Relaxed structures from a DFT study of C2H4 adsorbed on Rh(111)

They can include metastable forms and reference structures, such as a clean host or a free molecule. Learned potentials proposed many of the starting structures, and made any amorphous part.

A slab (C2H4Rh64), relaxed in rev-vdW-DF2 with the first 32 atoms held:
70
Lattice="10.7803 0 0 -5.3901 9.336 0 0 0 22.5" pbc="T T F"
Rh 0 1.556 6
Rh 2.695 1.556 6
Rh 5.39 1.556 6
Rh 8.085 1.556 6
Rh -1.347 3.89 6
Rh 1.347 3.89 6
Rh 4.043 3.89 6
Rh 6.738 3.89 6
Rh -2.695 6.224 6
Rh 0 6.224 6
Rh 2.695 6.224 6
Rh 5.39 6.224 6
Rh -4.043 8.558 6
Rh -1.348 8.558 6
Rh 1.348 8.558 6
Rh 4.043 8.558 6
Rh 1.347 0.778 8.2
Rh 4.043 0.778 8.2
Rh 6.738 0.778 8.2
Rh 9.433 0.778 8.2
Rh 0 3.112 8.2
Rh 2.695 3.112 8.2
Rh 5.39 3.112 8.2
Rh 8.085 3.112 8.2
Rh -1.347 5.446 8.2
Rh 1.347 5.446 8.2
Rh 4.043 5.446 8.2
Rh 6.738 5.446 8.2
Rh -2.695 7.78 8.2
Rh 0 7.78 8.2
Rh 2.695 7.78 8.2
Rh 5.39 7.78 8.2
Rh 0.001 0.004 10.362
Rh 8.074 0.004 10.364
Rh 1.349 2.331 10.367
Rh 4.038 2.332 10.361
Rh 6.727 2.332 10.367
Rh 9.427 2.338 10.362
Rh -2.698 4.679 10.367
Rh -0.007 4.679 10.368
Rh 2.69 4.671 10.363
Rh 5.384 4.671 10.364
Rh -4.044 7.006 10.361
Rh -1.352 7.017 10.382
Rh 1.339 7.008 10.36
Rh 4.037 7.007 10.363
Rh -2.688 9.33 10.387
Rh -0.02 9.329 10.388
Rh -0.015 1.565 12.53
Rh 2.671 1.579 12.526
Rh 5.395 1.577 12.523
Rh 8.081 1.564 12.529
Rh -1.355 3.892 12.53
Rh 1.339 3.898 12.529
Rh 4.034 3.9 12.529
Rh 6.73 3.898 12.532
Rh -2.715 6.221 12.522
Rh 0.005 6.218 12.526
Rh 2.691 6.228 12.529
Rh 5.378 6.228 12.529
Rh -4.076 8.562 12.523
Rh 1.362 8.562 12.523
Rh 4.033 8.564 12.529
Rh -1.355 8.568 12.754
C -1.345 7.854 14.8
C -1.394 9.267 14.803
H 3.055 0.439 15.035
H 4.897 0.504 15.044
H -2.248 7.279 15.027
H -0.407 7.343 15.038

A slab (C2H4Rh64), relaxed in rev-vdW-DF2 with the first 32 atoms held:
70
Lattice="10.7803 0 0 -5.3901 9.336 0 0 0 22.5" pbc="T T F"
Rh 0 1.556 6
Rh 2.695 1.556 6
Rh 5.39 1.556 6
Rh 8.085 1.556 6
Rh -1.347 3.89 6
Rh 1.347 3.89 6
Rh 4.043 3.89 6
Rh 6.738 3.89 6
Rh -2.695 6.224 6
Rh 0 6.224 6
Rh 2.695 6.224 6
Rh 5.39 6.224 6
Rh -4.043 8.558 6
Rh -1.348 8.558 6
Rh 1.348 8.558 6
Rh 4.043 8.558 6
Rh 1.347 0.778 8.2
Rh 4.043 0.778 8.2
Rh 6.738 0.778 8.2
Rh 9.433 0.778 8.2
Rh 0 3.112 8.2
Rh 2.695 3.112 8.2
Rh 5.39 3.112 8.2
Rh 8.085 3.112 8.2
Rh -1.347 5.446 8.2
Rh 1.347 5.446 8.2
Rh 4.043 5.446 8.2
Rh 6.738 5.446 8.2
Rh -2.695 7.78 8.2
Rh 0 7.78 8.2
Rh 2.695 7.78 8.2
Rh 5.39 7.78 8.2
Rh 2.69 0.003 10.363
Rh 5.384 0.003 10.364
Rh 8.082 0.011 10.367
Rh 10.773 0.011 10.367
Rh -1.352 2.349 10.382
Rh 1.339 2.34 10.36
Rh 4.037 2.339 10.363
Rh 6.736 2.339 10.361
Rh -2.688 4.662 10.386
Rh -0.019 4.661 10.387
Rh 2.683 4.673 10.364
Rh 5.391 4.672 10.362
Rh -4.042 6.999 10.367
Rh -1.352 7 10.361
Rh 1.337 7 10.367
Rh 4.037 7.006 10.362
Rh 0.005 1.55 12.525
Rh 2.691 1.561 12.529
Rh 5.378 1.56 12.529
Rh 8.066 1.553 12.522
Rh 1.362 3.894 12.522
Rh 4.033 3.896 12.529
Rh 6.704 3.894 12.522
Rh -2.72 6.247 12.526
Rh 0.004 6.245 12.523
Rh 2.691 6.232 12.53
Rh 5.375 6.233 12.53
Rh -4.051 8.566 12.529
Rh -1.356 8.568 12.529
Rh 1.34 8.565 12.532
Rh 4.035 8.56 12.53
Rh -1.355 3.9 12.753
C -1.361 3.188 14.8
C -1.378 4.603 14.801
H 8.503 2.635 15.028
H -0.435 2.656 15.039
H -2.307 5.132 15.032
H -0.463 5.154 15.04

A slab (C2H4Rh64), relaxed in rev-vdW-DF2 with the first 32 atoms held:
70
Lattice="10.7803 0 0 -5.3901 9.336 0 0 0 22.5" pbc="T T F"
Rh 0 1.556 6
Rh 2.695 1.556 6
Rh 5.39 1.556 6
Rh 8.085 1.556 6
Rh -1.347 3.89 6
Rh 1.347 3.89 6
Rh 4.043 3.89 6
Rh 6.738 3.89 6
Rh -2.695 6.224 6
Rh 0 6.224 6
Rh 2.695 6.224 6
Rh 5.39 6.224 6
Rh -4.043 8.558 6
Rh -1.348 8.558 6
Rh 1.348 8.558 6
Rh 4.043 8.558 6
Rh 1.347 0.778 8.2
Rh 4.043 0.778 8.2
Rh 6.738 0.778 8.2
Rh 9.433 0.778 8.2
Rh 0 3.112 8.2
Rh 2.695 3.112 8.2
Rh 5.39 3.112 8.2
Rh 8.085 3.112 8.2
Rh -1.347 5.446 8.2
Rh 1.347 5.446 8.2
Rh 4.043 5.446 8.2
Rh 6.738 5.446 8.2
Rh -2.695 7.78 8.2
Rh 0 7.78 8.2
Rh 2.695 7.78 8.2
Rh 5.39 7.78 8.2
Rh 10.776 0.004 10.362
Rh -1.35 2.345 10.367
Rh 1.341 2.345 10.368
Rh 4.038 2.337 10.363
Rh 6.732 2.337 10.364
Rh -2.696 4.672 10.361
Rh -0.005 4.683 10.382
Rh 2.687 4.673 10.36
Rh 5.385 4.673 10.363
Rh -4.042 7.006 10.362
Rh -1.341 6.996 10.386
Rh 1.328 6.995 10.388
Rh 4.032 7.006 10.364
Rh -2.694 9.333 10.368
Rh -0.004 9.334 10.361
Rh 2.685 9.334 10.368
Rh -0.007 1.558 12.531
Rh 2.687 1.563 12.53
Rh 5.382 1.566 12.529
Rh 8.078 1.563 12.532
Rh -1.367 3.887 12.523
Rh 1.352 3.884 12.525
Rh 4.039 3.894 12.529
Rh 6.726 3.893 12.529
Rh -2.728 6.227 12.522
Rh 2.71 6.229 12.522
Rh 5.381 6.23 12.53
Rh -4.058 8.566 12.531
Rh -1.371 8.581 12.525
Rh 1.353 8.579 12.523
Rh 4.04 8.566 12.53
Rh -0.006 6.235 12.754
C 0.021 5.531 14.801
C -0.065 6.943 14.798
H -0.866 4.933 15.03
H 0.971 5.045 15.042
H -1.017 7.43 15.03
H 0.821 7.54 15.038
